Relaxed surfaces of Cu13Ga2 (P-1)

Miller indices refer to the conventional cell with roughly a = 4.4 Å, b = 6.4 Å, c = 6.9 Å, alpha = 108.0°, beta = 95.9°, gamma = 90.8°. A slab's termination, or an adsorbate's site, needn't be the most stable one. Unless it was free, the lattice is the bulk crystal's, which may come from another functional.

A (03-1) slab (52 Cu and 8 Ga atoms), relaxed in RPBE:
60
Lattice="4.5359 0 0 2.2206 19.717 0 0 0 20.7209" pbc="T T F"
Ga 6.022 15.792 6.825
Ga 1.51 10.571 6.996
Cu 3.796 1.33 7.137
Cu 3.752 17.121 7.13
Cu 1.537 0.037 7.183
Cu 1.545 2.676 7.152
Cu 3.794 4.013 7.167
Cu 1.528 5.33 7.207
Cu 3.792 6.624 7.206
Cu 1.523 7.942 7.188
Cu 3.788 9.247 7.164
Cu 3.776 11.881 7.177
Cu 1.507 13.198 7.191
Cu 3.767 14.494 7.167
Cu 6.022 18.421 7.176
Ga 4.525 2.65 9.216
Cu 0.019 0.03 9.298
Cu 2.283 1.343 9.295
Cu 2.269 4.014 9.293
Cu 4.545 5.339 9.311
Cu 2.286 6.649 9.294
Cu 4.54 7.954 9.279
Cu 2.286 9.28 9.271
Cu 4.533 10.601 9.286
Cu 2.265 11.908 9.306
Cu 4.519 13.212 9.296
Cu 2.259 14.509 9.303
Cu 4.532 15.818 9.299
Ga 2.253 17.128 9.336
Cu 4.506 18.459 9.301
Cu 3.045 0.059 11.427
Cu 0.786 1.369 11.41
Cu 3.061 2.694 11.428
Cu 3.047 5.366 11.426
Cu 0.776 6.679 11.423
Cu 3.045 7.967 11.42
Ga 5.298 9.298 11.385
Cu 3.019 10.607 11.421
Cu 5.293 11.917 11.418
Cu 3.032 13.214 11.425
Cu 5.286 14.518 11.415
Cu 3.018 15.824 11.435
Cu 5.265 17.145 11.45
Cu 3.011 18.471 11.442
Ga 0.806 4.059 11.505
Cu 1.538 0.084 13.515
Cu 3.802 1.379 13.514
Cu 3.793 6.672 13.538
Cu 1.529 8.005 13.545
Cu 1.508 13.227 13.53
Cu 3.775 14.544 13.544
Cu 6.028 18.484 13.533
Cu 1.536 2.695 13.554
Cu 3.785 4.033 13.569
Cu 1.534 5.378 13.584
Cu 3.799 9.304 13.59
Cu 3.784 11.931 13.554
Cu 3.763 17.179 13.557
Ga 6.041 15.854 13.725
Ga 1.529 10.633 13.895

A (03-1) slab with Cl added as an adsorbate (1 Cl, 104 Cu and 16 Ga atoms), relaxed in RPBE with the first 60 atoms held:
121
Lattice="9.0718 0 0 2.2206 19.717 0 0 0 20.7209" pbc="T T F"
Ga 6.022 15.792 5.575
Ga 10.558 15.792 5.575
Ga 1.51 10.571 5.746
Ga 6.046 10.571 5.746
Cu 1.537 0.037 5.933
Cu 6.073 0.037 5.933
Cu 3.796 1.33 5.887
Cu 8.332 1.33 5.887
Cu 1.545 2.676 5.902
Cu 6.081 2.676 5.902
Cu 3.794 4.013 5.917
Cu 8.33 4.013 5.917
Cu 1.523 7.942 5.938
Cu 6.059 7.942 5.938
Cu 3.788 9.247 5.914
Cu 8.324 9.247 5.914
Cu 3.776 11.881 5.927
Cu 8.312 11.881 5.927
Cu 1.507 13.198 5.941
Cu 6.043 13.198 5.941
Cu 3.767 14.494 5.917
Cu 8.303 14.494 5.917
Cu 3.752 17.121 5.88
Cu 8.288 17.121 5.88
Cu 6.022 18.421 5.926
Cu 10.558 18.421 5.926
Cu 1.528 5.33 5.957
Cu 6.064 5.33 5.957
Cu 3.792 6.624 5.956
Cu 8.328 6.624 5.956
Cu 0.019 0.03 8.048
Cu 4.555 0.03 8.048
Cu 2.283 1.343 8.045
Cu 6.819 1.343 8.045
Ga 4.525 2.65 7.966
Ga 9.061 2.65 7.966
Cu 2.269 4.014 8.043
Cu 6.805 4.014 8.043
Cu 2.286 6.649 8.044
Cu 6.822 6.649 8.044
Cu 4.54 7.954 8.029
Cu 9.076 7.954 8.029
Cu 2.286 9.28 8.021
Cu 6.822 9.28 8.021
Cu 4.533 10.601 8.036
Cu 9.069 10.601 8.036
Cu 4.519 13.212 8.046
Cu 9.055 13.212 8.046
Cu 4.532 15.818 8.049
Cu 9.068 15.818 8.049
Cu 4.545 5.339 8.061
Cu 9.081 5.339 8.061
Cu 2.265 11.908 8.056
Cu 6.801 11.908 8.056
Cu 2.259 14.509 8.053
Cu 6.794 14.509 8.053
Ga 2.253 17.128 8.086
Ga 6.789 17.128 8.086
Cu 4.506 18.459 8.051
Cu 9.042 18.459 8.051
Cu 5.32 1.37 10.142
Ga 5.296 9.312 10.129
Ga 9.831 9.312 10.128
Cu 3.044 0.054 10.168
Cu 7.575 0.053 10.161
Cu 0.789 1.382 10.178
Cu 3.046 2.695 10.205
Cu 7.609 2.706 10.198
Ga 5.349 4.059 10.227
Cu 3.035 5.367 10.197
Cu 7.597 5.357 10.195
Cu 0.784 6.667 10.195
Cu 5.314 6.681 10.158
Cu 3.047 7.976 10.158
Cu 7.578 7.973 10.152
Cu 3.014 10.616 10.169
Cu 7.551 10.614 10.166
Cu 5.288 11.919 10.167
Cu 9.825 11.92 10.164
Cu 3.025 13.216 10.171
Cu 7.56 13.217 10.169
Cu 5.278 14.515 10.161
Cu 9.815 14.515 10.161
Cu 3.009 15.818 10.18
Cu 7.544 15.818 10.181
Cu 5.26 17.137 10.198
Cu 9.797 17.135 10.197
Cu 3.008 18.467 10.185
Cu 7.545 18.466 10.187
Ga 0.813 4.059 10.261
Cu 8.313 1.326 12.238
Cu 1.542 0.055 12.255
Cu 6.066 0.069 12.256
Cu 3.816 1.36 12.255
Cu 1.564 2.644 12.344
Cu 6.058 2.679 12.288
Cu 3.838 4.033 12.287
Cu 8.266 4.033 12.346
Cu 6.057 5.392 12.317
Cu 3.805 6.696 12.271
Cu 8.302 6.73 12.257
Cu 1.529 8.043 12.276
Cu 6.053 8.028 12.281
Cu 3.799 9.329 12.334
Cu 8.33 9.333 12.335
Cu 3.783 11.943 12.302
Cu 8.318 11.942 12.298
Cu 1.506 13.233 12.283
Cu 6.041 13.233 12.279
Cu 3.774 14.547 12.293
Cu 8.311 14.544 12.294
Cu 3.759 17.165 12.301
Cu 8.293 17.165 12.301
Cu 6.025 18.468 12.276
Cu 10.557 18.461 12.273
Cu 1.56 5.433 12.375
Ga 6.041 15.845 12.481
Ga 10.577 15.841 12.483
Ga 1.526 10.649 12.643
Ga 6.063 10.646 12.642
Cl 0.773 4.01 14.183

A (03-1) slab with Cl added as an adsorbate (1 Cl, 104 Cu and 16 Ga atoms), relaxed in RPBE with the first 60 atoms held:
121
Lattice="9.0718 0 0 2.2206 19.717 0 0 0 20.7209" pbc="T T F"
Ga 6.022 15.792 5.575
Ga 10.558 15.792 5.575
Ga 1.51 10.571 5.746
Ga 6.046 10.571 5.746
Cu 1.537 0.037 5.933
Cu 6.073 0.037 5.933
Cu 3.796 1.33 5.887
Cu 8.332 1.33 5.887
Cu 1.545 2.676 5.902
Cu 6.081 2.676 5.902
Cu 3.794 4.013 5.917
Cu 8.33 4.013 5.917
Cu 1.523 7.942 5.938
Cu 6.059 7.942 5.938
Cu 3.788 9.247 5.914
Cu 8.324 9.247 5.914
Cu 3.776 11.881 5.927
Cu 8.312 11.881 5.927
Cu 1.507 13.198 5.941
Cu 6.043 13.198 5.941
Cu 3.767 14.494 5.917
Cu 8.303 14.494 5.917
Cu 3.752 17.121 5.88
Cu 8.288 17.121 5.88
Cu 6.022 18.421 5.926
Cu 10.558 18.421 5.926
Cu 1.528 5.33 5.957
Cu 6.064 5.33 5.957
Cu 3.792 6.624 5.956
Cu 8.328 6.624 5.956
Cu 0.019 0.03 8.048
Cu 4.555 0.03 8.048
Cu 2.283 1.343 8.045
Cu 6.819 1.343 8.045
Ga 4.525 2.65 7.966
Ga 9.061 2.65 7.966
Cu 2.269 4.014 8.043
Cu 6.805 4.014 8.043
Cu 2.286 6.649 8.044
Cu 6.822 6.649 8.044
Cu 4.54 7.954 8.029
Cu 9.076 7.954 8.029
Cu 2.286 9.28 8.021
Cu 6.822 9.28 8.021
Cu 4.533 10.601 8.036
Cu 9.069 10.601 8.036
Cu 4.519 13.212 8.046
Cu 9.055 13.212 8.046
Cu 4.532 15.818 8.049
Cu 9.068 15.818 8.049
Cu 4.545 5.339 8.061
Cu 9.081 5.339 8.061
Cu 2.265 11.908 8.056
Cu 6.801 11.908 8.056
Cu 2.259 14.509 8.053
Cu 6.794 14.509 8.053
Ga 2.253 17.128 8.086
Ga 6.789 17.128 8.086
Cu 4.506 18.459 8.051
Cu 9.042 18.459 8.051
Cu 0.787 1.369 10.142
Cu 5.327 1.367 10.147
Ga 5.308 9.319 10.121
Ga 9.839 9.317 10.116
Cu 3.046 0.063 10.168
Cu 7.583 0.061 10.17
Cu 3.072 2.713 10.203
Cu 7.604 2.7 10.163
Cu 3.059 5.369 10.199
Cu 7.586 5.366 10.155
Cu 0.799 6.673 10.191
Cu 5.307 6.679 10.193
Cu 3.063 7.958 10.189
Cu 7.589 7.97 10.156
Cu 3.021 10.618 10.164
Cu 7.558 10.617 10.169
Cu 5.293 11.925 10.165
Cu 9.829 11.922 10.165
Cu 3.029 13.22 10.169
Cu 7.564 13.219 10.171
Cu 5.284 14.521 10.162
Cu 9.819 14.519 10.162
Cu 3.014 15.821 10.181
Cu 7.55 15.821 10.181
Cu 5.268 17.142 10.199
Cu 9.802 17.142 10.198
Cu 3.014 18.47 10.187
Cu 7.549 18.472 10.187
Ga 0.826 4.078 10.276
Ga 5.329 4.059 10.278
Cu 1.543 0.075 12.257
Cu 6.081 0.08 12.257
Cu 3.817 1.362 12.256
Cu 8.345 1.373 12.256
Cu 1.525 2.648 12.276
Cu 6.1 2.679 12.293
Cu 8.327 4.014 12.309
Cu 6.138 5.381 12.302
Cu 3.825 6.727 12.331
Cu 8.336 6.689 12.266
Cu 6.088 8.038 12.272
Cu 1.514 8.073 12.255
Cu 3.813 9.35 12.322
Cu 8.336 9.335 12.331
Cu 8.325 11.948 12.301
Cu 3.789 11.952 12.301
Cu 1.512 13.24 12.28
Cu 6.048 13.242 12.282
Cu 3.78 14.553 12.296
Cu 8.315 14.553 12.293
Cu 3.765 17.174 12.301
Cu 8.299 17.175 12.301
Cu 6.03 18.479 12.274
Cu 10.566 18.48 12.274
Cu 3.826 3.98 12.379
Cu 1.505 5.377 12.38
Ga 6.046 15.853 12.482
Ga 10.582 15.855 12.477
Ga 1.532 10.665 12.649
Ga 6.071 10.659 12.643
Cl 3.085 5.363 14.214

A (03-1) slab with Cl added as an adsorbate (1 Cl, 104 Cu and 16 Ga atoms), relaxed in RPBE with the first 60 atoms held:
121
Lattice="9.0718 0 0 2.2206 19.717 0 0 0 20.7209" pbc="T T F"
Ga 6.022 15.792 5.575
Ga 10.558 15.792 5.575
Ga 1.51 10.571 5.746
Ga 6.046 10.571 5.746
Cu 1.537 0.037 5.933
Cu 6.073 0.037 5.933
Cu 3.796 1.33 5.887
Cu 8.332 1.33 5.887
Cu 1.545 2.676 5.902
Cu 6.081 2.676 5.902
Cu 3.794 4.013 5.917
Cu 8.33 4.013 5.917
Cu 1.523 7.942 5.938
Cu 6.059 7.942 5.938
Cu 3.788 9.247 5.914
Cu 8.324 9.247 5.914
Cu 3.776 11.881 5.927
Cu 8.312 11.881 5.927
Cu 1.507 13.198 5.941
Cu 6.043 13.198 5.941
Cu 3.767 14.494 5.917
Cu 8.303 14.494 5.917
Cu 3.752 17.121 5.88
Cu 8.288 17.121 5.88
Cu 6.022 18.421 5.926
Cu 10.558 18.421 5.926
Cu 1.528 5.33 5.957
Cu 6.064 5.33 5.957
Cu 3.792 6.624 5.956
Cu 8.328 6.624 5.956
Cu 0.019 0.03 8.048
Cu 4.555 0.03 8.048
Cu 2.283 1.343 8.045
Cu 6.819 1.343 8.045
Ga 4.525 2.65 7.966
Ga 9.061 2.65 7.966
Cu 2.269 4.014 8.043
Cu 6.805 4.014 8.043
Cu 2.286 6.649 8.044
Cu 6.822 6.649 8.044
Cu 4.54 7.954 8.029
Cu 9.076 7.954 8.029
Cu 2.286 9.28 8.021
Cu 6.822 9.28 8.021
Cu 4.533 10.601 8.036
Cu 9.069 10.601 8.036
Cu 4.519 13.212 8.046
Cu 9.055 13.212 8.046
Cu 4.532 15.818 8.049
Cu 9.068 15.818 8.049
Cu 4.545 5.339 8.061
Cu 9.081 5.339 8.061
Cu 2.265 11.908 8.056
Cu 6.801 11.908 8.056
Cu 2.259 14.509 8.053
Cu 6.794 14.509 8.053
Ga 2.253 17.128 8.086
Ga 6.789 17.128 8.086
Cu 4.506 18.459 8.051
Cu 9.042 18.459 8.051
Cu 0.789 1.368 10.143
Ga 5.296 9.309 10.131
Ga 9.833 9.31 10.128
Cu 3.058 0.076 10.2
Cu 7.587 0.056 10.164
Cu 5.32 1.372 10.177
Cu 3.074 2.694 10.203
Cu 7.579 2.695 10.214
Ga 0.81 4.064 10.23
Cu 3.066 5.347 10.208
Cu 7.586 5.37 10.162
Cu 0.78 6.685 10.161
Cu 5.312 6.682 10.159
Cu 3.043 7.968 10.158
Cu 7.58 7.972 10.164
Cu 3.016 10.613 10.169
Cu 7.551 10.612 10.171
Cu 5.289 11.915 10.165
Cu 9.825 11.916 10.165
Cu 3.026 13.212 10.171
Cu 7.562 13.211 10.171
Cu 5.281 14.51 10.161
Cu 9.817 14.511 10.161
Cu 3.011 15.813 10.18
Cu 7.547 15.813 10.179
Cu 5.262 17.131 10.19
Cu 9.8 17.133 10.195
Cu 3.016 18.461 10.18
Cu 7.546 18.461 10.182
Ga 5.34 4.041 10.272
Cu 6.103 0.026 12.228
Cu 1.523 0.061 12.25
Cu 3.776 1.315 12.312
Cu 8.355 1.356 12.254
Cu 1.489 2.696 12.261
Cu 6.146 2.688 12.35
Cu 8.342 4.059 12.306
Cu 1.524 5.399 12.317
Cu 6.106 5.444 12.286
Cu 3.795 6.71 12.276
Cu 8.342 6.696 12.281
Cu 1.528 8.027 12.281
Cu 6.066 8.038 12.284
Cu 3.797 9.324 12.336
Cu 8.336 9.322 12.336
Cu 3.784 11.936 12.304
Cu 8.319 11.935 12.303
Cu 1.508 13.225 12.281
Cu 6.043 13.225 12.283
Cu 3.776 14.536 12.294
Cu 8.313 14.536 12.292
Cu 8.3 17.148 12.301
Cu 3.761 17.156 12.296
Cu 6.026 18.44 12.266
Cu 10.571 18.456 12.274
Cu 3.759 4.105 12.37
Ga 6.043 15.83 12.48
Ga 10.58 15.836 12.481
Ga 1.528 10.641 12.642
Ga 6.061 10.643 12.645
Cl 4.551 2.695 14.165

A (03-1) slab with OH added as an adsorbate (104 Cu, 16 Ga, 1 H and 1 O atoms), relaxed in RPBE with the first 60 atoms held:
122
Lattice="9.0718 0 0 2.2206 19.717 0 0 0 20.7209" pbc="T T F"
Ga 6.022 15.792 5.575
Ga 10.558 15.792 5.575
Ga 1.51 10.571 5.746
Ga 6.046 10.571 5.746
Cu 1.537 0.037 5.933
Cu 6.073 0.037 5.933
Cu 3.796 1.33 5.887
Cu 8.332 1.33 5.887
Cu 1.545 2.676 5.902
Cu 6.081 2.676 5.902
Cu 3.794 4.013 5.917
Cu 8.33 4.013 5.917
Cu 1.523 7.942 5.938
Cu 6.059 7.942 5.938
Cu 3.788 9.247 5.914
Cu 8.324 9.247 5.914
Cu 3.776 11.881 5.927
Cu 8.312 11.881 5.927
Cu 1.507 13.198 5.941
Cu 6.043 13.198 5.941
Cu 3.767 14.494 5.917
Cu 8.303 14.494 5.917
Cu 3.752 17.121 5.88
Cu 8.288 17.121 5.88
Cu 6.022 18.421 5.926
Cu 10.558 18.421 5.926
Cu 1.528 5.33 5.957
Cu 6.064 5.33 5.957
Cu 3.792 6.624 5.956
Cu 8.328 6.624 5.956
Cu 0.019 0.03 8.048
Cu 4.555 0.03 8.048
Cu 2.283 1.343 8.045
Cu 6.819 1.343 8.045
Ga 4.525 2.65 7.966
Ga 9.061 2.65 7.966
Cu 2.269 4.014 8.043
Cu 6.805 4.014 8.043
Cu 2.286 6.649 8.044
Cu 6.822 6.649 8.044
Cu 4.54 7.954 8.029
Cu 9.076 7.954 8.029
Cu 2.286 9.28 8.021
Cu 6.822 9.28 8.021
Cu 4.533 10.601 8.036
Cu 9.069 10.601 8.036
Cu 4.519 13.212 8.046
Cu 9.055 13.212 8.046
Cu 4.532 15.818 8.049
Cu 9.068 15.818 8.049
Cu 4.545 5.339 8.061
Cu 9.081 5.339 8.061
Cu 2.265 11.908 8.056
Cu 6.801 11.908 8.056
Cu 2.259 14.509 8.053
Cu 6.794 14.509 8.053
Ga 2.253 17.128 8.086
Ga 6.789 17.128 8.086
Cu 4.506 18.459 8.051
Cu 9.042 18.459 8.051
Cu 5.326 1.364 10.144
Ga 5.298 9.315 10.128
Ga 9.83 9.313 10.124
Cu 7.582 0.05 10.163
Cu 3.041 0.05 10.163
Cu 0.8 1.384 10.189
Cu 3.064 2.699 10.203
Cu 7.599 2.687 10.16
Cu 3.05 5.361 10.198
Cu 7.583 5.367 10.158
Cu 0.79 6.662 10.204
Cu 5.319 6.683 10.157
Cu 3.043 7.974 10.154
Cu 7.583 7.975 10.157
Cu 3.014 10.615 10.171
Cu 7.55 10.619 10.167
Cu 5.288 11.922 10.166
Cu 9.824 11.921 10.163
Cu 3.025 13.215 10.17
Cu 7.56 13.217 10.17
Cu 5.279 14.514 10.161
Cu 9.815 14.514 10.162
Cu 3.01 15.812 10.179
Cu 7.546 15.815 10.179
Cu 5.262 17.132 10.197
Cu 9.797 17.132 10.198
Cu 3.006 18.458 10.181
Cu 7.546 18.461 10.187
Ga 0.837 4.059 10.273
Ga 5.332 4.057 10.285
Cu 3.838 1.306 12.227
Cu 3.826 6.745 12.245
Cu 1.54 0.025 12.257
Cu 6.084 0.054 12.259
Cu 8.323 1.342 12.256
Cu 6.099 2.652 12.298
Cu 8.267 4.03 12.257
Cu 6.096 5.415 12.329
Cu 8.308 6.71 12.274
Cu 6.069 8.04 12.283
Cu 1.526 8.073 12.278
Cu 3.803 9.343 12.339
Cu 8.328 9.338 12.331
Cu 3.782 11.946 12.303
Cu 8.317 11.944 12.3
Cu 1.506 13.231 12.283
Cu 6.042 13.233 12.281
Cu 3.775 14.54 12.295
Cu 8.312 14.542 12.294
Cu 3.758 17.151 12.301
Cu 8.296 17.156 12.303
Cu 6.028 18.446 12.278
Cu 10.56 18.454 12.275
Cu 1.496 2.558 12.354
Cu 3.922 4.035 12.366
Cu 1.486 5.519 12.396
Ga 6.043 15.837 12.484
Ga 10.579 15.838 12.483
Ga 1.522 10.658 12.641
Ga 6.06 10.652 12.645
O 2.269 4.024 13.587
H 2.288 4.001 14.558

A (03-1) slab with OH added as an adsorbate (104 Cu, 16 Ga, 1 H and 1 O atoms), relaxed in RPBE with the first 60 atoms held:
122
Lattice="9.0718 0 0 2.2206 19.717 0 0 0 20.7209" pbc="T T F"
Ga 6.022 15.792 5.575
Ga 10.558 15.792 5.575
Ga 1.51 10.571 5.746
Ga 6.046 10.571 5.746
Cu 1.537 0.037 5.933
Cu 6.073 0.037 5.933
Cu 3.796 1.33 5.887
Cu 8.332 1.33 5.887
Cu 1.545 2.676 5.902
Cu 6.081 2.676 5.902
Cu 3.794 4.013 5.917
Cu 8.33 4.013 5.917
Cu 1.523 7.942 5.938
Cu 6.059 7.942 5.938
Cu 3.788 9.247 5.914
Cu 8.324 9.247 5.914
Cu 3.776 11.881 5.927
Cu 8.312 11.881 5.927
Cu 1.507 13.198 5.941
Cu 6.043 13.198 5.941
Cu 3.767 14.494 5.917
Cu 8.303 14.494 5.917
Cu 3.752 17.121 5.88
Cu 8.288 17.121 5.88
Cu 6.022 18.421 5.926
Cu 10.558 18.421 5.926
Cu 1.528 5.33 5.957
Cu 6.064 5.33 5.957
Cu 3.792 6.624 5.956
Cu 8.328 6.624 5.956
Cu 0.019 0.03 8.048
Cu 4.555 0.03 8.048
Cu 2.283 1.343 8.045
Cu 6.819 1.343 8.045
Ga 4.525 2.65 7.966
Ga 9.061 2.65 7.966
Cu 2.269 4.014 8.043
Cu 6.805 4.014 8.043
Cu 2.286 6.649 8.044
Cu 6.822 6.649 8.044
Cu 4.54 7.954 8.029
Cu 9.076 7.954 8.029
Cu 2.286 9.28 8.021
Cu 6.822 9.28 8.021
Cu 4.533 10.601 8.036
Cu 9.069 10.601 8.036
Cu 4.519 13.212 8.046
Cu 9.055 13.212 8.046
Cu 4.532 15.818 8.049
Cu 9.068 15.818 8.049
Cu 4.545 5.339 8.061
Cu 9.081 5.339 8.061
Cu 2.265 11.908 8.056
Cu 6.801 11.908 8.056
Cu 2.259 14.509 8.053
Cu 6.794 14.509 8.053
Ga 2.253 17.128 8.086
Ga 6.789 17.128 8.086
Cu 4.506 18.459 8.051
Cu 9.042 18.459 8.051
Cu 5.32 1.368 10.142
Ga 5.296 9.311 10.129
Ga 9.831 9.312 10.128
Cu 3.044 0.05 10.167
Cu 7.577 0.052 10.16
Cu 0.791 1.379 10.181
Cu 3.042 2.692 10.21
Cu 7.609 2.706 10.203
Ga 5.346 4.058 10.226
Cu 3.031 5.368 10.2
Cu 7.597 5.354 10.199
Cu 0.784 6.667 10.196
Cu 5.313 6.681 10.155
Cu 3.046 7.978 10.156
Cu 7.578 7.971 10.151
Cu 3.014 10.616 10.17
Cu 7.551 10.614 10.168
Cu 5.288 11.92 10.166
Cu 9.825 11.921 10.165
Cu 3.025 13.216 10.171
Cu 7.561 13.216 10.169
Cu 5.279 14.515 10.161
Cu 9.816 14.515 10.161
Cu 3.009 15.816 10.18
Cu 7.545 15.817 10.182
Cu 5.261 17.135 10.198
Cu 9.797 17.134 10.197
Cu 3.007 18.463 10.184
Cu 7.545 18.463 10.188
Ga 0.812 4.056 10.268
Cu 8.312 1.313 12.239
Cu 1.545 0.038 12.258
Cu 6.069 0.062 12.257
Cu 3.821 1.346 12.257
Cu 6.051 2.67 12.289
Cu 3.842 4.033 12.285
Cu 6.051 5.399 12.318
Cu 3.812 6.708 12.272
Cu 8.298 6.74 12.258
Cu 6.055 8.032 12.282
Cu 1.531 8.059 12.279
Cu 3.804 9.335 12.336
Cu 8.331 9.337 12.338
Cu 3.785 11.945 12.303
Cu 8.32 11.944 12.3
Cu 1.508 13.233 12.284
Cu 6.043 13.233 12.28
Cu 3.776 14.545 12.294
Cu 8.313 14.542 12.294
Cu 3.761 17.159 12.303
Cu 8.296 17.161 12.303
Cu 6.029 18.459 12.279
Cu 10.559 18.454 12.276
Cu 1.582 2.592 12.368
Cu 8.223 4.032 12.367
Cu 1.579 5.489 12.397
Ga 6.044 15.841 12.483
Ga 10.579 15.839 12.485
Ga 6.066 10.648 12.639
Ga 1.528 10.654 12.641
O 0.788 4.024 13.637
H 0.758 4.001 14.607
